Relaxed crystal structures

Zr3In (Pm-3m), relaxed in r2SCAN+rVV10:
{"group": "Pm-3m", "cell": {"a": 4.449}, "sites": [["In", "1a", 0, 0, 0], ["Zr", "3c", 0, 0.5, 0.5]]}

Cu2ZrIn (Fm-3m), relaxed in r2SCAN+rVV10:
{"group": "Fm-3m", "cell": {"a": 6.361}, "sites": [["In", "4a", 0, 0, 0], ["Zr", "4b", 0.5, 0.5, 0.5], ["Cu", "8c", 0.25, 0.25, 0.25]]}

ZrNb5In2 (P-4m2), relaxed in r2SCAN+rVV10:
{"group": "P-4m2", "cell": {"a": 5.34, "c": 5.355}, "sites": [["Zr", "1a", 0, 0, 0], ["Nb", "1d", 0, 0, 0.5], ["In", "2g", 0, 0.5, 0.7538], ["Nb", "4k", 0.2511, 0.5, 0.2622]]}

ZrNb5InSb (Pmm2), relaxed in r2SCAN+rVV10:
{"group": "Pmm2", "cell": {"a": 5.319, "b": 5.374, "c": 5.307}, "sites": [["Zr", "1a", 0, 0, 0], ["Nb", "1a", 0, 0, 0.5047], ["In", "1b", 0, 0.5, 0.7491], ["Sb", "1c", 0.5, 0, 0.2529], ["Nb", "2f", 0.2602, 0.5, 0.2547], ["Nb", "2h", 0.5, 0.2497, 0.749]]}

Zr2Nb3In (P4/mmm), relaxed in r2SCAN:
{"group": "P4/mmm", "cell": {"a": 3.406, "c": 10.491}, "sites": [["In", "1a", 0, 0, 0], ["Zr", "2h", 0.5, 0.5, 0.1838], ["Nb", "2g", 0, 0, 0.3507], ["Nb", "1d", 0.5, 0.5, 0.5]]}

ZrTiNb3In (P4mm), relaxed in r2SCAN+rVV10:
{"group": "P4mm", "cell": {"a": 3.341, "c": 10.249}, "sites": [["In", "1a", 0, 0, 0], ["Zr", "1b", 0.5, 0.5, 0.1968], ["Nb", "1a", 0, 0, 0.3736], ["Nb", "1b", 0.5, 0.5, 0.5262], ["Nb", "1a", 0, 0, 0.6844], ["Ti", "1b", 0.5, 0.5, 0.833]]}

ZrTi2Nb2In (P4mm), relaxed in r2SCAN:
{"group": "P4mm", "cell": {"a": 3.387, "c": 10.092}, "sites": [["In", "1a", 0, 0, 0], ["Zr", "1b", 0.5, 0.5, 0.1987], ["Nb", "1a", 0, 0, 0.3709], ["Ti", "1b", 0.5, 0.5, 0.5233], ["Nb", "1a", 0, 0, 0.6804], ["Ti", "1b", 0.5, 0.5, 0.8279]]}

ZrNb6In (R-3m), relaxed in r2SCAN+rVV10:
{"group": "R-3m", "cell": {"a": 9.495, "c": 5.751}, "sites": [["In", "3a", 0, 0, 0], ["Zr", "3b", 0, 0, 0.5], ["Nb", "9e", 0.5, 0, 0], ["Nb", "9d", 0.5, 0, 0.5]]}

Nb7In (Im-3m), relaxed in r2SCAN+rVV10:
{"group": "Im-3m", "cell": {"a": 6.632}, "sites": [["In", "2a", 0, 0, 0], ["Nb", "6b", 0, 0.5, 0.5], ["Nb", "8c", 0.25, 0.25, 0.25]]}

Zr2Nb5In (P4/mmm), relaxed in r2SCAN:
{"group": "P4/mmm", "cell": {"a": 3.357, "c": 13.99}, "sites": [["In", "1a", 0, 0, 0], ["Zr", "2h", 0.5, 0.5, 0.1431], ["Nb", "2g", 0, 0, 0.2721], ["Nb", "2h", 0.5, 0.5, 0.3811], ["Nb", "1b", 0, 0, 0.5]]}

ZrTi2Nb4In (P4mm), relaxed in r2SCAN+rVV10:
{"group": "P4mm", "cell": {"a": 3.339, "c": 13.402}, "sites": [["In", "1a", 0, 0, 0], ["Zr", "1b", 0.5, 0.5, 0.1509], ["Nb", "1a", 0, 0, 0.2842], ["Nb", "1b", 0.5, 0.5, 0.3948], ["Ti", "1a", 0, 0, 0.5192], ["Nb", "1b", 0.5, 0.5, 0.6436], ["Nb", "1a", 0, 0, 0.7585], ["Ti", "1b", 0.5, 0.5, 0.8706]]}

ZrTi2Nb4In (P4/mmm), relaxed in r2SCAN:
{"group": "P4/mmm", "cell": {"a": 3.343, "c": 13.429}, "sites": [["In", "1a", 0, 0, 0], ["Ti", "2h", 0.5, 0.5, 0.1319], ["Nb", "2g", 0, 0, 0.2449], ["Nb", "2h", 0.5, 0.5, 0.357], ["Zr", "1b", 0, 0, 0.5]]}

Zr3Nb4In (P4/mmm), relaxed in r2SCAN+rVV10:
{"group": "P4/mmm", "cell": {"a": 3.386, "c": 14.043}, "sites": [["In", "1a", 0, 0, 0], ["Zr", "2h", 0.5, 0.5, 0.1378], ["Nb", "2g", 0, 0, 0.2628], ["Nb", "2h", 0.5, 0.5, 0.3647], ["Zr", "1b", 0, 0, 0.5]]}

Zr2Nb6In (I4/mmm), relaxed in r2SCAN:
{"group": "I4/mmm", "cell": {"a": 3.343, "c": 31.48}, "sites": [["In", "2a", 0, 0, 0], ["Zr", "4e", 0, 0, 0.4359], ["Nb", "4e", 0, 0, 0.1219], ["Nb", "4e", 0, 0, 0.3289], ["Nb", "4e", 0, 0, 0.2239]]}

Zr2Nb4In (I4/mmm), relaxed in r2SCAN+rVV10:
{"group": "I4/mmm", "cell": {"a": 3.398, "c": 23.894}, "sites": [["In", "2a", 0, 0, 0], ["Zr", "4e", 0, 0, 0.4199], ["Nb", "4e", 0, 0, 0.1517], ["Nb", "4e", 0, 0, 0.2849]]}

ZrIn2 (I41/amd), relaxed in r2SCAN+rVV10:
{"group": "I4_1/amd", "origin": 1, "cell": {"a": 4.385, "c": 27.272}, "sites": [["Zr", "8e", 0, 0, 0.0772], ["In", "8e", 0, 0, 0.2504], ["In", "8e", 0, 0, 0.4121]]}

Zr2Nb4In (P4/nmm), relaxed in r2SCAN+rVV10:
{"group": "P4/nmm", "origin": 2, "cell": {"a": 3.344, "c": 24.852}, "sites": [["Zr", "2c", 0.25, 0.25, 0.0414], ["In", "2c", 0.25, 0.25, 0.878], ["Zr", "2c", 0.25, 0.25, 0.2017], ["Nb", "2c", 0.25, 0.25, 0.7266], ["Nb", "2c", 0.25, 0.25, 0.3353], ["Nb", "2c", 0.25, 0.25, 0.598], ["Nb", "2c", 0.25, 0.25, 0.4678]]}

Zr2Nb4In (Cmmm), relaxed in r2SCAN+rVV10:
{"group": "Cmmm", "cell": {"a": 4.664, "b": 25.34, "c": 4.654}, "sites": [["Zr", "2b", 0.5, 0, 0], ["Zr", "2d", 0, 0, 0.5], ["In", "4i", 0, 0.0824, 0], ["Zr", "4j", 0, 0.4179, 0.5], ["Nb", "4i", 0, 0.3453, 0], ["Nb", "4j", 0, 0.1558, 0.5], ["Nb", "4i", 0, 0.2189, 0], ["Nb", "4j", 0, 0.2827, 0.5]]}
